Relaxed structures: amorphous Fe60Mo15Co14B11

A learned potential made each cell by melting and quenching, and DFT then relaxed it at 0 K.

A cell of the glass, with its volume free (B11Co13Fe59Mo15), relaxed in r2SCAN:
98
Lattice="10.4523 0 0 0 10.4523 0 0 0 10.4523" pbc="T T T"
Co 1.789 9.165 0.015
Fe 3.097 0.92 0.125
Fe 4.044 3.241 0.232
Fe 2.059 4.834 0.488
B 4.519 7.678 0.482
Fe 7.145 5.571 0.607
Co 8.695 7.429 0.594
Fe 4.54 5.576 0.99
Mo 7.686 1.205 1.286
Co 0.082 2.956 1.31
Fe 2.382 7.299 1.347
Fe 0.18 5.882 1.428
Fe 6.075 3.421 1.49
Fe 4.063 9.423 1.467
Fe 6.386 7.62 1.586
Fe 8.446 3.923 1.733
Fe 0.193 8.532 1.827
Co 10.125 0.615 1.904
Fe 2.296 2.659 1.896
Fe 8.329 9.177 2.136
Fe 2.079 0.118 2.194
Fe 4.622 1.26 2.16
Fe 8.706 6.5 2.671
Fe 2.799 5.366 2.763
Fe 6.151 9.92 2.837
Fe 4.43 7.463 2.902
B 2.436 8.516 2.985
B 9.169 2.384 3.069
Fe 6.277 5.565 3.088
Mo 4.425 3.453 3.242
Mo 0.226 4.315 3.345
B 3.042 1.522 3.606
Fe 6.95 2.029 3.599
Fe 0.737 6.928 3.57
Fe 0.792 1.718 3.743
B 9.471 8.313 3.754
Fe 8.769 0.363 3.928
Fe 3.83 9.773 3.992
Fe 8.157 4.243 4.067
Fe 7.348 7.986 4.056
Mo 0.854 9.531 4.19
Fe 2.359 3.457 4.532
B 1.939 5.582 4.62
Fe 4.302 5.534 4.786
Co 2.833 7.536 4.805
Fe 4.89 1.339 4.901
Fe 9.068 6.512 5.027
B 6.76 5.883 5.108
Co 9.444 2.456 5.244
Fe 6.037 3.731 5.167
Co 5.308 7.621 5.244
B 0.139 0.796 5.543
Co 2.506 0.92 5.484
Mo 6.389 9.878 5.468
Fe 9.084 9.282 5.717
Mo 0.192 4.745 5.807
Fe 4.018 3.191 6.248
Fe 0.961 7.228 6.158
Fe 7.427 1.578 6.3
Mo 7.961 4.439 6.512
Fe 2.696 5.104 6.457
Fe 3.708 9.56 6.515
Fe 7.494 7.295 6.575
Fe 1.064 9.749 6.621
Mo 1.432 2.578 6.87
Fe 5.563 5.558 7
Fe 3.709 7.056 7.251
Fe 5.721 8.388 7.608
Fe 5.543 0.46 7.706
Mo 9.791 0.926 7.708
Fe 9.478 6.154 7.65
Co 7.711 9.657 7.693
Fe 9.78 8.414 7.813
Mo 5.896 3.068 7.983
Co 9.869 3.576 7.95
B 8.145 2.71 8.063
Fe 1.874 8.237 8.186
Mo 1.294 5.374 8.346
Co 2.108 0.368 8.372
Fe 3.722 1.897 8.376
Fe 3.77 4.629 8.667
Fe 7.469 5.18 8.733
B 0.518 9.726 8.873
Fe 7.456 1.041 9.014
Fe 7.815 7.49 8.991
Fe 5.417 6.691 9.328
Mo 4.069 9.232 9.25
Mo 1.533 2.926 9.405
Co 3.008 6.81 9.672
B 5.672 4.519 9.839
Fe 0.269 7.325 9.899
Fe 9.372 2.195 9.972
Fe 7.32 3.223 10.049
Fe 9.62 4.868 10.001
Mo 9.147 9.786 10.141
Mo 6.485 9.347 10.216
Fe 5.433 1.193 10.262
Co 0.772 0.812 10.371

A cell of the glass, with its volume free (B11Co15Fe61Mo15), relaxed in r2SCAN:
102
Lattice="10.6029 0 0 0 10.6029 0 0 0 10.6029" pbc="T T T"
Fe 8.835 4.753 0.107
Fe 3.281 7.618 0.156
Fe 7.695 2.616 0.34
B 1.261 6.951 0.345
Fe 2.071 2.925 0.401
Fe 5.603 7.085 0.433
B 10.163 0.232 0.661
Fe 6.179 4.767 0.689
Co 5.686 0.701 0.78
Fe 10.309 2.332 0.763
Fe 6.896 9.193 0.835
Co 7.922 7.045 0.906
B 3.127 9.736 0.987
Fe 1.492 0.409 1.4
Fe 8.135 0.583 1.602
B 10.472 4.248 1.628
Fe 10.148 6.339 1.566
Fe 3.659 1.44 1.764
Mo 9.863 8.898 1.778
Fe 3.94 3.965 1.871
Mo 1.825 5.499 2.039
Fe 1.967 8.282 2.036
Fe 4.691 8.791 2.034
Fe 6.292 2.623 2.228
Fe 7.986 4.893 2.316
Fe 4.172 6.381 2.461
Fe 9.061 2.87 2.641
Mo 1.421 2.98 2.797
Fe 10.331 0.788 2.911
Fe 6.467 6.725 2.895
Fe 7.376 9.045 3.075
Mo 5.574 0.381 3.332
Fe 3.126 10.215 3.341
Co 5.645 4.497 3.446
Fe 8.82 6.961 3.459
Co 10.191 4.841 3.645
Fe 0.502 7.252 3.736
Fe 4.036 2.59 3.89
Co 0.872 9.557 3.85
Fe 7.821 1.286 4.003
Fe 3.17 4.856 4.328
Fe 2.917 7.65 4.293
Fe 5.262 8.399 4.27
B 6.14 2.491 4.371
Fe 9.089 9.797 4.426
Fe 7.775 3.986 4.597
Fe 1.98 1.459 4.707
Co 9.904 2.127 4.847
Co 1.09 3.801 5.206
B 2.156 10.066 5.277
Co 1.3 6.029 5.437
Mo 5.252 6.157 5.442
Mo 7.506 7.506 5.38
Fe 6.75 10.206 5.392
Fe 4.085 9.803 5.638
Fe 4.843 1.371 5.728
Fe 10.044 8.094 5.739
Fe 9.499 5.591 5.762
B 8.647 0.682 5.87
Fe 5.431 3.75 5.879
B 3.981 7.841 6.215
Mo 0.2 10.585 6.248
Fe 3.101 3.257 6.348
Fe 7.172 2.059 6.397
Fe 1.886 8.44 6.498
Fe 9.308 3.382 6.753
Co 7.332 4.997 6.79
Co 5.804 8.441 6.838
Fe 3.03 6.16 7.031
Co 0.786 2.24 7.067
Fe 8.223 9.633 7.142
Mo 2.791 0.676 7.199
B 6.422 6.633 7.423
Co 0.239 6.777 7.383
Fe 8.465 7.319 7.694
Fe 5.516 10.57 7.697
Mo 1.082 4.598 7.75
Fe 8.988 1.17 7.952
Fe 4.928 2.246 7.97
Co 4.913 4.605 8.095
Fe 3.689 8.88 8.133
Fe 10.512 9.02 8.102
Co 9.281 5.162 8.37
B 1.808 9.631 8.405
Fe 2.62 3.011 8.716
Mo 7.23 3.426 8.733
Fe 4.695 6.859 8.709
Co 1.875 7.254 8.916
Fe 6.72 8.444 9.031
Mo 0.663 0.82 9.243
Fe 10.027 3.042 9.155
Fe 7.104 5.93 9.292
Fe 6.969 0.735 9.42
Mo 3.268 0.598 9.805
Mo 9.907 7.138 9.831
Mo 8.922 9.532 9.916
Fe 3.23 5.19 10.016
B 9.077 1.175 10.134
Fe 4.842 9.366 10.192
Fe 0.729 4.907 10.251
Mo 4.808 2.808 10.364
Fe 1.204 9.15 10.442

A cell of the glass, with its volume free (B11Co13Fe59Mo15), relaxed in r2SCAN:
98
Lattice="10.4717 0 0 0 10.4717 0 0 0 10.4717" pbc="T T T"
Fe 7.107 2.519 0.192
Mo 0.032 4.636 0.217
Fe 5.598 8.422 0.16
Co 10.043 10.025 0.176
Fe 5.66 0.486 0.4
Fe 3.33 7.41 0.368
Co 3.087 0.849 0.648
Fe 9.85 2 0.561
Fe 1.752 2.89 0.691
Mo 3.377 4.959 1.045
Fe 1.014 6.825 1.004
Fe 7.42 6.847 0.999
B 1.052 0.955 1.18
Fe 6.048 4.619 1.283
Mo 1.623 9.244 1.273
Mo 4.474 2.65 1.424
Co 7.999 0.788 1.554
Mo 8.533 3.936 1.692
Fe 4.155 9.372 1.848
Fe 9.02 8.675 1.881
Mo 5.259 6.808 2.302
Fe 6.66 9.113 2.326
Fe 1.29 4.89 2.646
Fe 0.374 2.691 2.675
B 2.676 3.365 2.683
Mo 9.514 6.164 2.699
Mo 10.329 0.089 2.894
Mo 2.83 6.993 2.925
Mo 2.488 1.182 3.023
B 7.63 7.304 2.991
Fe 5.432 0.741 3.064
Fe 6.361 3.012 3.207
B 8.115 10.322 3.347
Fe 7.131 5.273 3.441
Co 0.595 7.89 3.448
Co 4.173 4.588 3.527
Fe 2.461 9.371 3.602
Fe 8.498 1.99 3.728
Co 4.644 8.636 4.054
Co 9.723 4.183 4.232
Fe 8.811 8.496 4.296
Fe 4.242 2.422 4.599
Co 1.956 3.296 4.713
Fe 6.561 7.332 4.723
Co 0.381 1.597 4.887
Mo 6.561 9.984 4.95
B 7.818 3.708 4.96
Mo 1.788 5.711 4.987
Fe 3.736 0.038 5.146
Fe 4.355 6.449 5.141
Fe 0.894 9.771 5.202
Fe 8.912 0.245 5.278
Fe 5.822 4.474 5.369
Fe 6.638 2.045 5.618
B 3.605 4.362 5.571
Fe 8.266 5.755 5.575
Fe 2.557 8.025 5.648
Fe 10.291 7.2 5.796
B 9.715 9.203 6.365
Fe 8.96 2.332 6.547
B 0.664 2.622 6.528
Fe 10.197 4.556 6.533
Fe 5.165 8.577 6.529
Fe 7.941 8.098 6.572
Co 5.072 0.802 6.807
Fe 2.519 1.69 6.947
Fe 4.622 3.104 7.086
Fe 2.024 4.128 7.13
B 0.848 8.77 7.099
Fe 0.188 0.527 7.215
Fe 7.392 4.022 7.24
Mo 6.281 6.213 7.314
Fe 3.986 5.448 7.386
Fe 7.725 10.353 7.365
Fe 1.417 6.69 7.453
Mo 2.833 9.755 7.476
Fe 9.157 6.213 8.052
Fe 6.665 1.844 8.319
Fe 4.011 7.632 8.45
B 0.489 4.955 8.453
Fe 9.598 9.02 8.474
Fe 0.526 2.8 8.614
Fe 5.645 9.787 8.572
Fe 7.193 7.769 8.887
Fe 9.051 1.069 9.032
Co 4.152 1.289 8.997
Co 8.755 3.401 9.095
Co 2.909 3.206 9.155
Fe 2.472 5.663 9.343
Fe 1.323 8.328 9.316
Fe 1.4 0.667 9.435
Mo 5.299 3.863 9.375
B 0.487 6.402 9.382
Fe 7.588 5.291 9.702
Fe 3.555 9.564 9.844
Fe 5.276 6.193 9.962
Fe 9.385 7.398 10.298
Fe 7.71 9.616 10.282

A cell of the glass, with its volume free (B11Co15Fe61Mo15), relaxed in r2SCAN:
102
Lattice="10.6031 0 0 0 10.6031 0 0 0 10.6031" pbc="T T T"
Fe 6.864 10.066 0.134
Co 8.911 0.607 0.338
Mo 4.501 8.465 0.551
Co 6.63 2.253 0.651
Fe 2.073 3.704 0.737
Fe 6.867 7.166 0.748
Mo 8.928 5.525 0.764
Co 0.691 6.636 0.807
Fe 2.564 10.301 0.831
Fe 4.411 3.881 0.947
Mo 0.717 1.659 0.985
Co 0.233 9.426 1.121
Co 5.042 0.385 1.235
Co 6.567 4.501 1.612
Fe 4.627 6.248 1.577
Co 0.013 4.103 1.741
B 9.675 7.398 1.772
Fe 8.434 9.148 1.838
Fe 8.63 2.614 1.905
Fe 2.226 8.106 2.01
Fe 7.266 0.573 2.468
Fe 3.559 1.595 2.469
Fe 9.707 0.454 2.588
Mo 2.267 5.65 2.587
Mo 6.082 8.887 2.685
Co 1.502 0.351 2.935
Co 5.851 2.396 2.991
Fe 3.661 9.731 3.025
Fe 2.213 3.288 3.157
Co 8.188 7.245 3.181
Fe 6.238 6.168 3.308
B 5.337 0.292 3.425
Mo 10.601 8.601 3.435
Fe 4.416 4.522 3.469
Fe 0.026 2.685 3.645
Mo 8.092 4.328 3.568
Mo 10.241 5.885 3.555
Co 4.095 7.339 3.604
B 3.966 2.738 4.233
Fe 8.537 1.8 4.37
Fe 8.413 9.608 4.363
Fe 1.691 7.283 4.669
Fe 0.051 0.41 4.765
B 4.99 9.624 4.792
B 3.223 5.824 4.897
Fe 2.197 9.717 4.929
Fe 1.472 4.66 4.956
B 9.079 7.526 4.969
Fe 6.503 7.956 5.045
Co 4.346 1.042 5.101
Fe 6.696 0.541 5.156
Fe 2.118 1.868 5.206
Fe 6.082 3.267 5.154
Fe 9.748 4.075 5.501
Fe 5.281 5.614 5.455
Mo 7.898 5.731 5.741
Fe 10.466 8.866 5.864
Mo 3.994 7.828 5.968
Fe 3.794 3.69 6.152
Co 8.988 0.119 6.416
Fe 10.587 2.222 6.425
B 2.131 6.151 6.396
Fe 7.979 2.603 6.567
Mo 10.389 6.366 6.576
Fe 8.206 8.248 6.859
Fe 5.998 9.54 6.945
Fe 3.637 10.274 6.867
Fe 0.966 0.18 7.063
Fe 5.464 1.717 7.208
Mo 1.884 8.309 7.242
B 7.304 0.709 7.298
Mo 1.335 4.135 7.33
Fe 6.002 6.942 7.334
Fe 6.389 4.361 7.485
Fe 3.777 5.714 7.657
Fe 3.039 1.913 7.768
Fe 9.264 4.208 8.16
Co 9.46 1.44 8.342
Fe 10.243 8.369 8.256
Fe 7.994 6.335 8.587
Fe 3.959 8.005 8.647
Fe 8.296 9.977 8.649
B 6.397 0.129 8.681
Fe 1.447 6.311 8.661
Fe 7.304 2.081 8.961
Fe 2.323 10.504 9.015
Fe 0.955 2.261 9.09
Fe 5.113 3.156 9.138
Fe 6.455 8.379 9.131
Fe 2.992 4.047 9.197
B 10.025 6.256 9.237
Fe 4.555 10.189 9.277
Fe 0.066 10.394 9.576
Mo 5.353 5.93 9.667
B 5.589 1.181 9.914
Co 0.456 4.568 9.908
Fe 7.244 4.335 9.966
Fe 1.716 8.365 10.032
Fe 9.296 2.962 10.253
Mo 9.057 8.125 10.299
Fe 3.5 1.754 10.368
Fe 2.903 6.129 10.546
